Relaxed structures from a DFT study of these cases:
- butanal adsorbed on AlN(0001), with NH2 on three in four of the top Al atoms and NH3 on the rest
- the reaction N-H* + butanal → N-(butanal·H)* on AlN(0001), with NH2 on three in four of the top Al atoms and NH3 on the rest
- the reaction NH2* + butanal → N=C4H8* + H2O on AlN(0001), with NH2 on three in four of the top Al atoms and NH3 on the rest

They can include metastable forms and reference structures, such as a clean host or a free molecule. Learned potentials proposed many of the starting structures, and made any amorphous part.

A slab (Al48H36N60), relaxed in r2SCAN+rVV10 with the first 57 atoms held:
144
Lattice="10.7517 0 0 -5.3759 9.3113 0 0 0 32.5" pbc="T T F"
H 1.787 0.009 6
H -0.886 1.552 6
H 1.786 3.095 6
H 7.163 3.113 6
H 4.49 4.656 6
H 1.787 6.216 6
H 7.163 6.199 6
H -0.885 7.759 6
H 1.787 9.303 6
N 7.169 0.002 7.022
N 4.48 1.552 7.023
N 9.854 1.552 7.022
N 1.793 3.106 7.022
N 7.169 3.103 7.022
N -0.896 4.656 7.023
N 4.478 4.656 7.022
N -3.583 6.209 7.023
N 1.793 6.206 7.022
N -0.897 7.76 7.023
N 4.48 7.759 7.023
N -3.583 9.31 7.023
Al 3.621 0.063 7.587
Al 0.896 1.552 7.617
Al 6.199 1.552 7.587
Al 3.62 3.041 7.587
Al -1.755 3.167 7.587
Al 0.823 4.656 7.587
Al 6.272 4.656 7.617
Al -1.755 6.144 7.587
Al 3.62 6.271 7.587
Al 0.896 7.76 7.617
Al 6.199 7.759 7.587
Al 3.621 9.248 7.587
N 3.584 0 9.482
N 8.96 0 9.482
N 0.896 1.552 9.482
N 6.272 1.552 9.482
N -1.792 3.104 9.482
N 3.584 3.104 9.482
N 0.896 4.656 9.482
N 6.272 4.656 9.482
N -1.792 6.207 9.482
N 3.584 6.207 9.482
N -4.48 7.759 9.482
N 0.896 7.759 9.482
Al 1.792 0 10.07
Al 7.168 0 10.07
Al -0.896 1.552 10.07
Al 4.48 1.552 10.07
Al 1.792 3.104 10.07
Al 7.168 3.104 10.07
Al -0.896 4.656 10.07
Al 4.48 4.656 10.07
Al -3.584 6.207 10.07
Al 1.792 6.207 10.07
Al -0.896 7.759 10.07
Al 4.48 7.759 10.07
N 1.791 0.006 11.949
N 1.786 3.1 11.947
N 7.168 3.107 11.947
N 4.478 4.659 11.948
N -0.889 7.76 11.948
N 9.857 1.544 11.955
N 4.48 1.552 11.956
N -0.892 4.651 11.954
N 1.793 6.215 11.952
N 7.165 6.206 11.954
N 4.477 7.761 11.955
N 1.793 9.308 11.954
Al -1.786 6.209 12.543
Al 0.892 1.552 12.582
Al 6.28 1.551 12.562
Al 3.577 3.11 12.556
Al 8.96 3.093 12.561
Al 6.264 4.65 12.563
Al 0.907 4.659 12.559
Al 3.584 6.212 12.581
Al -4.486 7.77 12.559
Al 0.9 7.762 12.587
Al -1.793 9.306 12.56
Al 3.581 9.306 12.593
N 6.277 1.562 14.439
N 3.572 3.109 14.431
N 8.964 3.094 14.444
N 0.903 4.661 14.439
N 6.263 4.654 14.442
N -1.785 6.202 14.425
N -4.472 7.768 14.437
N -1.79 9.305 14.443
N 0.891 1.551 14.461
N 3.582 6.206 14.465
N 0.892 7.76 14.467
N 3.576 9.298 14.483
Al 4.478 1.559 14.968
Al -0.889 4.649 14.959
Al -3.584 6.208 14.957
Al 1.798 0.006 15.073
Al 7.151 0.002 15.108
Al 9.851 1.534 15.09
Al 1.785 3.103 15.068
Al 7.169 3.11 15.069
Al 4.476 4.65 15.074
Al 1.79 6.211 15.085
Al 4.492 7.744 15.102
Al -0.901 7.761 15.074
N 1.887 0.1 16.927
N 6.929 0.057 16.944
N 9.74 1.502 16.932
N 4.454 1.593 16.894
N 1.658 3.121 16.931
N 7.28 3.25 16.92
N 4.476 4.481 16.937
N -0.861 4.568 16.903
N -3.515 6.176 16.884
N 1.652 6.161 16.929
N 4.693 7.549 16.937
N -1.03 7.625 16.935
H 3.586 1.136 17.213
H 5.308 1.088 17.203
H 4.453 2.591 17.186
H -0.003 4.027 17.157
H -1.705 4.09 17.239
H 7.281 5.19 17.188
H 6.359 6.641 17.194
H -2.657 6.684 17.18
H -0.146 7.215 17.244
H 1.004 0.389 17.332
H 1.689 2.165 17.274
H 7.945 2.552 17.257
H 3.689 5.011 17.3
H -0.806 5.489 17.332
H 9.486 0.626 17.363
H 2.459 3.556 17.376
H 5.272 4.888 17.408
H 1.577 5.288 17.43
H 1.343 8.517 17.441
H 7.575 0.595 17.502
H -0.388 2.006 17.546
H 6.434 3.147 17.464
H 2.127 6.828 17.518
H 3.956 7.102 17.46
H 5.028 8.326 17.486
H -1.113 8.49 17.452
H -3.174 8.608 17.453

A slab (Al48C4H42N60), relaxed in r2SCAN+rVV10 with the first 57 atoms held:
154
Lattice="10.7517 0 0 -5.3759 9.3113 0 0 0 32.5" pbc="T T F"
H 1.787 0.009 6
H -0.886 1.552 6
H 1.786 3.095 6
H 7.163 3.113 6
H 4.49 4.656 6
H 1.787 6.216 6
H 7.163 6.199 6
H -0.885 7.759 6
H 1.787 9.303 6
N 7.169 0.002 7.022
N 4.48 1.552 7.023
N 9.854 1.552 7.022
N 1.793 3.106 7.022
N 7.169 3.103 7.022
N -0.896 4.656 7.023
N 4.478 4.656 7.022
N -3.583 6.209 7.023
N 1.793 6.206 7.022
N -0.897 7.76 7.023
N 4.48 7.759 7.023
N -3.583 9.31 7.023
Al 3.621 0.063 7.587
Al 0.896 1.552 7.617
Al 6.199 1.552 7.587
Al 3.62 3.041 7.587
Al -1.755 3.167 7.587
Al 0.823 4.656 7.587
Al 6.272 4.656 7.617
Al -1.755 6.144 7.587
Al 3.62 6.271 7.587
Al 0.896 7.76 7.617
Al 6.199 7.759 7.587
Al 3.621 9.248 7.587
N 3.584 0 9.482
N 8.96 0 9.482
N 0.896 1.552 9.482
N 6.272 1.552 9.482
N -1.792 3.104 9.482
N 3.584 3.104 9.482
N 0.896 4.656 9.482
N 6.272 4.656 9.482
N -1.792 6.207 9.482
N 3.584 6.207 9.482
N -4.48 7.759 9.482
N 0.896 7.759 9.482
Al 1.792 0 10.07
Al 7.168 0 10.07
Al -0.896 1.552 10.07
Al 4.48 1.552 10.07
Al 1.792 3.104 10.07
Al 7.168 3.104 10.07
Al -0.896 4.656 10.07
Al 4.48 4.656 10.07
Al -3.584 6.207 10.07
Al 1.792 6.207 10.07
Al -0.896 7.759 10.07
Al 4.48 7.759 10.07
N 1.792 0.006 11.945
N 4.484 4.654 11.949
N 7.164 6.203 11.946
N -0.892 1.548 11.951
N 4.481 1.553 11.96
N 1.787 3.104 11.951
N 7.166 3.107 11.95
N -0.895 4.655 11.956
N 1.791 6.214 11.955
N -0.887 7.757 11.95
N 4.479 7.76 11.959
N 1.788 9.307 11.95
Al 8.951 0.004 12.565
Al 0.897 1.553 12.581
Al 6.28 1.551 12.566
Al 3.577 3.11 12.562
Al 8.959 3.098 12.56
Al 0.9 4.66 12.569
Al 6.271 4.656 12.581
Al -1.797 6.21 12.557
Al 3.583 6.2 12.564
Al -4.471 7.762 12.553
Al 0.899 7.761 12.593
Al -1.793 9.303 12.555
N 8.945 0 14.449
N 3.569 3.106 14.444
N 8.961 3.095 14.437
N -1.803 6.209 14.433
N 3.594 6.198 14.445
N -4.467 7.768 14.428
N -1.79 9.298 14.431
N 6.28 1.549 14.45
N 0.899 1.553 14.459
N 0.896 4.67 14.455
N 6.269 4.656 14.459
N 0.9 7.764 14.482
Al 4.474 1.55 14.957
Al -0.906 4.656 14.979
Al 4.49 7.76 14.959
Al 1.801 0.006 15.069
Al 7.168 0.004 15.111
Al 9.857 1.544 15.075
Al 1.774 3.11 15.083
Al 7.174 3.108 15.077
Al 4.483 4.643 15.08
Al 1.809 6.217 15.093
Al 7.158 6.21 15.069
Al -0.9 7.747 15.07
N 1.887 0.088 16.932
N 9.915 1.429 16.921
N 4.437 1.503 16.881
N 1.62 3.17 16.927
N 7.214 3.202 16.931
N 4.511 4.498 16.928
N -0.995 4.673 16.913
N 7.05 6.243 16.93
N 1.936 6.322 16.923
N -0.87 7.635 16.932
N 4.552 7.813 16.881
N 6.956 0.105 16.962
H 5.28 0.959 17.141
H 3.565 1.022 17.18
H 6.301 3.528 17.249
H -1.883 4.209 17.19
H -0.969 5.66 17.224
H 5.38 7.275 17.198
H 3.675 7.418 17.233
H -0.013 8.078 17.25
H 4.632 8.812 17.154
H 1.065 0.568 17.29
H -0.158 2.093 17.29
H 4.508 2.451 17.257
H -0.202 4.15 17.288
H 7.055 5.298 17.304
H 9.057 1.582 17.429
H 7.352 2.317 17.399
H 1.758 4.072 17.363
H 3.654 4.218 17.382
H 2.608 5.771 17.434
H -2.898 6.674 17.373
H -1.6 8.163 17.399
H -3.528 8.494 17.386
H 1.981 2.443 17.529
H 4.979 5.19 17.499
H 1.145 6.529 17.513
C 1.963 9.256 18.147
H 3.008 9.011 18.421
H 5.438 0.272 19.12
C 6.474 0.04 19.381
H 0.739 7.242 19.621
H 6.851 0.868 19.999
C 1.157 8.065 20.21
H 2.205 7.808 20.401
H -0.653 8.417 21.347
C 0.401 8.19 21.524
H 0.45 7.264 22.101
H 0.814 8.992 22.14
